Relaxed structures: amorphous Ta53Nb39Hf8 oxide

A learned potential made each cell by melting and quenching, and DFT then relaxed it at 0 K.

A cell of the glass, with its volume free (Hf2Nb11O69Ta15), relaxed in r2SCAN+rVV10:
97
Lattice="11.2797 0 0 0 11.2797 0 0 0 11.2797" pbc="T T T"
O 3.905 7.498 0.086
Nb 2.702 9.061 0.23
Nb 7.947 1.185 0.393
O 2.437 2.877 0.359
O 4.856 4.646 0.394
O 7.769 3.009 0.513
Hf 6.926 4.857 0.647
O 1.956 5.628 0.625
Nb 6.042 8.357 0.695
O 4.165 0.886 0.845
Nb 0.747 3.777 0.762
Ta 0.3 6.936 1.095
Ta 3.776 5.853 1.174
O 2.037 10.636 1.156
O 4.498 9.573 1.354
O 6.788 0.017 1.5
O 0.193 2.399 1.791
O 11.19 5.185 1.79
O 8.206 5.94 1.835
O 1.738 8.293 2.015
O 7.371 8.477 1.976
O 9.076 1.267 2.085
O 5.106 6.934 2.242
O 10.344 7.853 2.186
Nb 5.128 0.109 2.262
O 6.23 4.428 2.636
O 0.124 11.037 2.886
O 3.443 5.185 2.999
Ta 8.675 7.351 2.969
Ta 1.608 9.925 3.126
O 5.493 1.772 3.171
Nb 10.43 1.382 3.274
O 3.11 11.036 3.477
Ta 5.599 5.877 3.803
O 8.33 3.583 3.95
O 5.533 10.502 3.992
O 8.963 9.022 4.086
Nb 6.555 2.95 4.22
O 10.866 3.228 4.182
O 9.576 6.181 4.277
O 1.329 6.655 4.395
O 6.976 7.009 4.431
O 9.313 0.77 4.633
O 2.81 8.874 4.572
O 0.447 9.172 4.739
Nb 2.651 5.499 4.841
O 5.541 4.259 5.036
O 4.307 6.493 5.025
O 0.769 1.087 5.123
O 2.224 3.699 5.223
Ta 9.502 4.517 5.184
Nb 4.147 10.146 5.155
O 7.153 1.898 5.635
Ta 9.947 8.994 5.64
Nb 0.666 2.719 5.802
O 5.253 8.902 6.01
Ta 1.65 8 6.075
O 3.553 0.238 6.346
O 9.791 2.657 6.306
O 8.669 7.765 6.344
O 11.062 4.758 6.418
Ta 8.76 1.068 6.494
O 8.191 4.843 6.459
O 2.408 6.386 6.617
Ta 6.797 7.864 6.567
O 9.52 10.498 6.554
O 11.252 8.042 7.011
O 2.592 9.199 7.204
O 6.387 6.376 7.542
O 7.34 0.383 7.634
O 0.999 2.83 7.718
O 7.069 9.036 7.975
Ta 2.878 10.99 8.094
O 9.78 1.138 8.236
O 1.022 11.21 8.152
Ta 11.242 4.284 8.407
Nb 7.948 5.393 8.398
O 4.787 10.59 8.505
O 9.414 4.134 8.605
O 0.635 5.967 8.778
O 8.986 6.855 8.829
Ta 6.525 10.631 8.982
O 3.12 1.256 9.318
Hf 10.806 7.589 9.263
Ta 10.75 0.1 9.401
O 10.42 9.548 9.374
O 7.105 4.691 9.828
O 2.819 10.09 10
O 6.756 0.82 10.234
O 0.06 3.721 10.344
O 0.725 0.829 10.65
O 6.573 9.458 10.575
O 9.392 0.435 10.803
O 1.158 8.066 10.83
O 10.349 6.74 11.025
Ta 2.556 1.089 11.092
O 6.527 6.767 11.244

A cell of the glass, with its volume free (Hf3Nb11O71Ta15), relaxed in r2SCAN+rVV10:
100
Lattice="11.2752 0 0 0 11.2752 0 0 0 11.2752" pbc="T T T"
O 3.702 3.267 0.088
Hf 4.583 5.082 0.106
O 0.959 4.971 0.32
O 10.398 0.499 0.513
O 6.456 4.268 0.49
O 10.615 9.019 0.489
O 7.476 6.744 0.716
Ta 9.357 7.275 0.668
O 9.371 5.203 0.9
O 5.987 9.372 0.935
O 11.014 2.813 1.293
O 2.745 1.182 1.496
O 6.539 0.326 1.774
O 11.035 6.768 1.792
Hf 0.995 8.561 1.846
Ta 11.114 4.803 1.886
O 2.854 9.524 1.937
Hf 7.723 4.683 2.033
O 4.027 5.304 2.019
O 0.717 10.685 2.175
Ta 10.952 1.064 2.363
O 8.949 8.154 2.365
O 7.435 2.774 2.461
O 2.127 7.182 2.816
Nb 5.835 9.855 2.784
O 9.43 10.911 2.785
Nb 2.63 11.107 2.834
Ta 7.85 1.056 3.103
O 9.546 4.501 3.216
O 1.145 4.624 3.263
O 5.857 8.089 3.265
O 9.61 1.865 3.409
O 1.133 1.679 3.504
Ta 3.03 5.711 3.519
O 4.458 10.91 3.508
O 7.045 5.632 3.627
O 7.379 10.228 3.788
O 11.159 8.859 3.86
Ta 9.232 9.237 3.876
O 3.231 3.884 4.311
O 1.835 10.645 4.512
O 4.469 6.453 4.616
O 7.208 1.277 4.797
Ta 6.524 7.027 4.791
Ta 1.656 3.075 4.914
O 8.167 7.951 4.916
O 10.701 5.984 4.96
O 10.924 3.063 5.217
Ta 9.627 4.305 5.156
O 2.196 6.611 5.394
O 9.892 10.129 5.604
Ta 0.702 9.666 5.678
O 8.069 3.491 5.766
O 5.411 8.425 5.827
O 2.595 1.872 6.043
Nb 3.715 7.742 6.091
O 1.428 4.375 6.305
O 2.563 9.125 6.348
Nb 0.583 6.153 6.409
O 6.572 5.948 6.455
O 0.27 8.025 6.592
Ta 7.574 1.748 6.671
O 5.537 1.507 6.785
O 9.532 1.652 6.994
O 0.438 10.958 7.004
O 9.951 5.169 7.062
Nb 4.014 2.379 7.235
O 4.492 4.172 7.168
O 7.851 11.158 7.171
Nb 9.764 11.094 7.403
O 4.003 6.846 7.736
Ta 5.495 5.706 7.97
O 7.279 2.706 8.301
O 0.705 6.057 8.444
O 9.81 9.684 8.762
O 3.544 1.893 8.93
Ta 9.973 5.264 8.965
O 6.481 7.017 9.018
O 10.157 0.708 9.36
O 8.256 4.895 9.437
O 10.807 3.699 9.483
O 5.587 4.521 9.5
O 6.059 9.674 9.802
O 3.096 5.615 10.042
Ta 7.124 3.272 10.114
Nb 1.42 6.269 10.298
O 10.391 6.644 10.272
O 1.244 1.743 10.475
O 6.171 1.701 10.526
Nb 10.61 2.089 10.563
Ta 9.631 10.241 10.574
Nb 6.437 7.954 10.664
O 8.448 8.579 10.735
O 8.029 11.099 10.834
O 4.185 0.062 10.916
Nb 3.071 1.649 10.912
O 8.775 2.693 10.881
Nb 6.064 11.096 11.056
O 4.945 7.072 11.235
O 1.634 7.799 11.247

A cell of the glass, with its volume free (Hf2Nb11O69Ta15), relaxed in r2SCAN+rVV10:
97
Lattice="11.4066 0 0 0 11.4066 0 0 0 11.4066" pbc="T T T"
Ta 11.118 7.724 0.162
O 5.187 7.211 0.304
O 10.505 0.59 0.439
O 3.295 2.518 0.368
Nb 5.815 5.409 0.452
O 7.993 2.424 0.553
O 10.067 9.477 0.594
Ta 3.873 0.744 0.741
O 1.785 0.385 1.041
O 7.304 8.64 1.022
O 5.483 10.585 1.219
O 9.909 4.596 1.339
O 0.842 2.975 1.532
Ta 5.382 8.572 1.627
Nb 0.296 1.224 1.704
Ta 2.464 4.091 1.677
O 4.328 4.788 1.822
O 5.385 1.692 1.884
O 6.633 4.32 1.914
O 3.521 8.906 1.859
O 10.904 7.225 1.967
Nb 8.479 3.434 2.123
O 1.324 5.367 2.52
O 3.651 0.002 2.56
O 9.673 2.044 2.613
O 7.661 0.297 2.884
Nb 5.817 0.065 2.971
Ta 10.859 5.514 2.988
O 5.509 7.291 2.999
Hf 5.19 3.355 3.117
O 3.183 3.044 3.194
O 1.034 9.206 3.182
O 11.346 0.35 3.356
O 8.861 5.157 3.376
Ta 2.79 9.798 3.433
O 5.724 9.693 3.649
Nb 9.414 0.268 3.677
O 9.459 9.764 3.713
O 7.455 3.112 3.763
Nb 10.934 8.655 4.241
O 11.213 4.061 4.277
O 5.117 1.215 4.446
O 10.76 6.736 4.444
O 3.572 8.582 4.578
O 5.567 4.542 4.741
Ta 7.473 4.999 4.715
O 2.668 11.152 4.813
Ta 5.427 7.901 4.899
O 7.077 6.83 4.952
O 9.118 0.79 5.34
Ta 3.505 1.26 5.597
O 1.722 2.104 5.696
Ta 0.87 3.74 5.8
O 2.272 4.929 5.817
O 11.31 9.215 5.807
O 4.488 6.618 5.907
O 4.122 3.042 6.189
O 8.386 4.614 6.221
O 6.068 8.955 6.364
Nb 4.153 4.863 6.593
O 7.731 2.338 7.089
O 3.925 0.468 7.185
O 8.171 10.496 7.195
Ta 8.82 0.864 7.373
O 10.623 1.375 7.354
O 0 3.779 7.437
O 5.911 4.898 7.526
Nb 7.501 4.09 7.982
Nb 6.594 9.729 8.02
O 3.379 4.908 8.33
O 6.515 0.313 8.68
O 4.834 9.902 8.652
O 8.697 5.219 8.817
Ta 11.265 2.411 8.923
Nb 4.573 0.409 9.089
O 4.049 2.252 9.068
O 8.965 1.217 9.284
O 1.545 3.059 9.407
O 7.332 8.732 9.402
O 7.049 3.028 9.479
O 9.847 10.007 9.525
O 0.467 0.663 9.559
Ta 3.242 3.79 9.881
O 10.254 3.408 10.105
Ta 7.41 1.416 10.483
O 5.033 4.473 10.522
O 3.426 11.253 10.507
Hf 9.527 5.242 10.646
Ta 11.17 10.638 10.564
O 5.513 1.085 10.826
O 0.008 6.057 10.814
O 9.375 7.398 10.79
O 0.874 9.065 10.806
Nb 8.354 9.227 11.028
O 7.834 11.012 11.113
O 2.466 4.834 11.314
O 7.586 5.461 11.312

A cell of the glass, with its volume free (Hf2Nb11O69Ta15), relaxed in r2SCAN+rVV10:
97
Lattice="11.6423 0 0 0 11.6423 0 0 0 11.6423" pbc="T T T"
O 2.209 2.395 0.069
Ta 4.297 2.326 0.624
O 3.639 0.558 0.762
Nb 1.678 0.434 0.868
O 0.044 4.045 0.877
Ta 2.687 8.458 0.909
O 4.509 8.689 0.965
O 1.821 10.119 1.043
O 6.035 1.924 1.214
Ta 6.238 7.681 1.193
O 5.248 6.127 1.447
O 0.128 1.405 1.509
O 7.945 6.638 1.628
O 9.157 2.131 1.792
O 4.027 3.591 1.973
Ta 10.922 2.963 2.313
O 2.284 7.395 2.345
O 6.721 9.047 2.425
Nb 7.478 2.07 2.515
O 6.944 4.054 2.64
O 7.152 0.137 2.817
O 2.089 0.439 2.824
O 9.771 4.48 2.804
Hf 5.1 4.955 3.085
Nb 8.305 5.652 3.127
O 4.45 10.672 3.461
O 0.741 3.278 3.561
Nb 6.236 10.411 3.679
O 6.63 6.154 3.98
O 4.337 6.756 3.969
O 10.326 2.068 4.204
O 9.205 6.92 4.211
O 7.639 2.243 4.345
O 2.128 9.556 4.32
Nb 2.727 11.285 4.33
O 0.392 7.444 4.362
Hf 2.399 7.525 4.354
O 4.582 4.332 5.006
O 6.493 8.771 4.967
Ta 0.422 2.297 5.177
O 1.163 0.598 5.333
O 3.712 1.052 5.305
O 2.257 5.759 5.38
Nb 5.652 7.236 5.422
O 6.259 11.31 5.411
Ta 10.58 7.29 5.477
O 8.483 4.393 5.615
Ta 9.012 2.501 5.74
O 3.84 8.201 5.858
O 1.889 3.033 6.228
O 8.511 0.806 6.319
Ta 3.248 4.501 6.285
O 10.696 8.971 6.319
O 11.366 5.866 6.469
O 6.602 5.978 6.451
O 10.842 2.722 6.562
O 3.024 10.758 6.671
Ta 2.877 1.126 7.033
O 8.345 10.033 7.094
Ta 7.089 11.361 7.074
O 9.343 7.106 7.197
O 3.959 2.83 7.351
Ta 7.741 4.8 7.432
Ta 4.093 9.33 7.409
O 5.622 7.937 7.547
O 8.49 2.924 7.632
O 3.632 5.544 7.798
O 1.184 0.819 7.945
O 5.573 10.403 7.922
Nb 9.633 8.898 8.04
O 6.202 3.812 8.055
O 9.523 4.887 8.31
O 6.644 1.123 8.389
Nb 11.056 6.163 8.37
O 1.268 6.547 8.51
O 3.937 0.815 8.574
Nb 5.264 2.317 8.723
O 3.144 8.497 8.724
O 10.869 10.27 8.744
O 9.905 1.124 8.951
O 7.372 5.951 9.022
O 8.042 8.662 9.075
Ta 11.559 0.304 9.216
Nb 9.954 3.108 9.187
Ta 6.505 7.514 9.242
O 10.604 7.689 9.307
Ta 2.962 6.537 9.432
O 11.417 4.675 9.671
O 0.147 2.333 9.95
O 4.792 6.789 9.903
O 2.408 4.866 10.375
O 4.846 2.815 10.503
O 8.974 3.255 10.571
Nb 1.012 3.735 10.941
O 0.807 11.612 10.859
O 2.262 7.48 11.041
O 6.72 8.065 11.116

A cell of the glass, with its volume free (Hf2Nb11O69Ta15), relaxed in r2SCAN+rVV10:
97
Lattice="10.9808 0 0 0 10.9808 0 0 0 10.9808" pbc="T T T"
Nb 7.634 3.802 0.132
O 10.142 6.669 0.127
Ta 9.572 10.181 0.189
O 5.942 9.738 0.329
O 3.476 3.771 0.437
O 1.502 8.096 0.501
O 4.163 7.864 0.987
Ta 4.206 9.945 1.128
O 0.605 3.393 1.236
Ta 10.866 5.279 1.156
O 6.883 1.02 1.328
Ta 6.845 8.095 1.335
O 8.945 4.596 1.355
O 8.37 9.132 1.403
O 1.74 5.807 1.506
O 10.738 10.122 1.794
O 6.854 3.602 1.997
Ta 2.622 7.46 2.042
Nb 2.492 3.234 2.115
O 7.314 6.556 2.317
O 2.692 9.431 2.357
O 2.114 1.496 2.52
O 4.559 0.285 2.554
Nb 5.91 1.95 2.663
O 4.357 2.931 2.696
O 5.67 8.859 2.778
O 10.227 5.789 2.931
Ta 8.105 5.021 3.256
O 4.005 6.9 3.456
O 2.35 4.256 3.634
Ta 10.402 10.102 3.599
O 8.945 3.352 3.744
Hf 2.832 0.032 3.854
O 1.539 7.064 3.881
O 9.085 0.366 4.027
O 10.001 8.359 3.989
O 6.761 1.81 4.27
O 6.616 4.752 4.463
O 0.967 10.594 4.46
Ta 5.148 8.364 4.608
Ta 10.794 6.587 4.658
O 8.814 6.027 4.824
O 3.628 9.423 4.782
Hf 3.128 5.676 4.892
Ta 8.652 1.998 5.049
O 7.018 7.867 5.046
O 3.492 1.453 5.074
O 0.389 4.919 5.365
O 10.452 2.227 5.739
O 5.83 10.005 5.658
O 4.309 4.246 5.823
O 4.542 7.02 5.936
O 7.969 3.348 6.287
Ta 6.273 4.172 6.308
Nb 8.276 7.339 6.346
O 10.201 7.393 6.329
O 8.102 0.8 6.551
O 2.3 6.223 6.622
Nb 3.744 2.237 6.712
O 5.618 2.325 6.756
Ta 0.252 3.561 6.787
O 2.077 3.279 6.883
O 7.186 5.869 6.959
Nb 6.839 10.58 7.054
O 7.894 9.084 7.185
O 3.242 0.583 7.583
O 10.297 4.937 7.733
Nb 3.614 6.863 7.819
O 5.769 4.56 8.249
O 5.431 7.32 8.403
O 10.945 2.516 8.478
O 8.556 7.093 8.49
O 2.855 8.375 8.469
O 5.876 0.04 8.665
O 3.855 2.541 8.865
O 0.672 7.155 8.907
O 1.331 10.583 9.034
O 3.457 5.468 9.133
Ta 6.8 6.184 9.058
Nb 10.122 6.142 9.18
Nb 2.9 0.646 9.465
O 8.311 5.012 9.753
Nb 1.386 8.796 9.757
Ta 4.478 4.016 9.875
O 10.397 9.105 9.969
O 10.908 4.552 10.214
O 8.1 10.866 10.159
O 1.827 1.874 10.342
Nb 10.955 2.53 10.318
O 6.198 2.575 10.26
Ta 6.363 0.621 10.449
O 8.939 2.631 10.586
O 5.989 5.073 10.634
O 6.961 7.383 10.603
O 2.993 9.893 10.575
O 4.405 0.703 10.937
O 10.515 0.791 10.931

A cell of the glass, with its volume free (Hf3Nb11O71Ta15), relaxed in r2SCAN+rVV10:
100
Lattice="11.359 0 0 0 11.359 0 0 0 11.359" pbc="T T T"
O 1.464 4.316 0.134
Hf 2.654 0.171 0.177
Hf 8.729 0.181 0.154
O 6.225 5.905 0.198
O 3.479 7.354 0.198
O 8.166 7.857 0.317
O 2.482 2.068 0.712
Hf 0.159 9.189 0.768
O 4.32 4.352 0.904
O 9.601 9.91 1.192
O 6.891 0.853 1.328
Ta 5.694 10.677 1.326
O 1.019 11.087 1.418
Nb 2.723 3.673 1.564
O 6.893 3.669 1.561
O 4.183 0.482 1.742
O 9.255 1.345 1.652
O 1.474 7.93 1.751
O 4.783 8.994 1.862
Nb 6.075 5.322 1.989
Ta 8.648 8.336 2.103
Nb 3.494 7.733 2.155
O 10.516 7.873 2.241
O 7.452 6.689 2.423
O 7.236 9.718 2.394
Ta 7.771 2.284 2.528
O 4.474 6.24 2.648
O 9.238 3.676 2.714
O 0.536 2.334 2.808
O 2.032 4.912 2.93
O 3.577 2.786 3.082
Nb 0.833 0.435 3.262
O 6.124 2.017 3.547
O 5.49 10.855 3.492
Ta 4.43 1.229 3.729
Nb 0.746 8.087 3.681
O 0.428 9.891 3.668
O 2.718 8.322 3.785
O 2.507 0.401 3.898
Ta 10.414 2.915 3.926
O 6.452 4.984 3.922
O 8.333 8.355 4.069
O 8.591 2.012 4.335
O 11.196 4.585 4.425
Ta 6.785 9.69 4.424
O 10.771 0.848 4.501
Nb 7.338 6.503 4.566
O 5.993 8.002 4.66
Ta 1.932 4.778 4.818
O 9.05 5.858 4.832
O 10.67 7.778 4.864
O 1.36 6.596 4.996
O 8.255 10.73 5.208
O 1.808 2.93 5.464
O 4.254 1.587 5.61
O 3.696 4.723 5.594
Ta 10.733 6.128 5.871
Ta 9.101 0.865 5.993
O 5.783 10.313 6.014
O 10.298 2.692 6.073
O 7.025 6.245 6.463
Nb 3.915 3.155 6.652
O 0.816 4.882 6.656
O 7.705 1.526 7.044
Nb 0.593 2.851 7.072
O 9.55 5.467 7.247
O 1.072 1.087 7.3
O 11.14 7.422 7.316
O 10.067 0.243 7.47
O 5.483 3.338 7.453
Ta 5.63 10.513 7.852
O 2.565 3.31 8.015
Ta 7.841 5.685 8.03
O 0.663 9.731 8.445
O 5.503 0.882 8.499
O 4.155 9.637 8.503
O 7.952 3.859 8.615
O 7.148 9.707 8.575
Nb 6.965 2.246 8.749
Ta 0.221 0.094 8.822
O 0.213 3.138 8.929
O 6.029 5.663 8.891
Ta 0.584 7.812 8.917
O 2.477 7.758 8.989
O 8.262 7.222 9.061
O 0.646 5.899 9.377
Ta 1.586 4.368 9.654
O 3.386 5.041 9.715
O 1.743 0.642 9.842
O 7.976 1.34 9.967
O 5.771 3.15 10.115
Nb 7.265 8.471 10.133
O 5.513 8.07 10.169
Ta 3.584 8.695 10.223
Nb 5.169 4.87 10.296
O 10.398 11.28 10.326
O 10.977 8.237 10.49
O 2.015 9.556 11.027
O 4.409 10.444 11.075
O 7.108 10.197 11.19
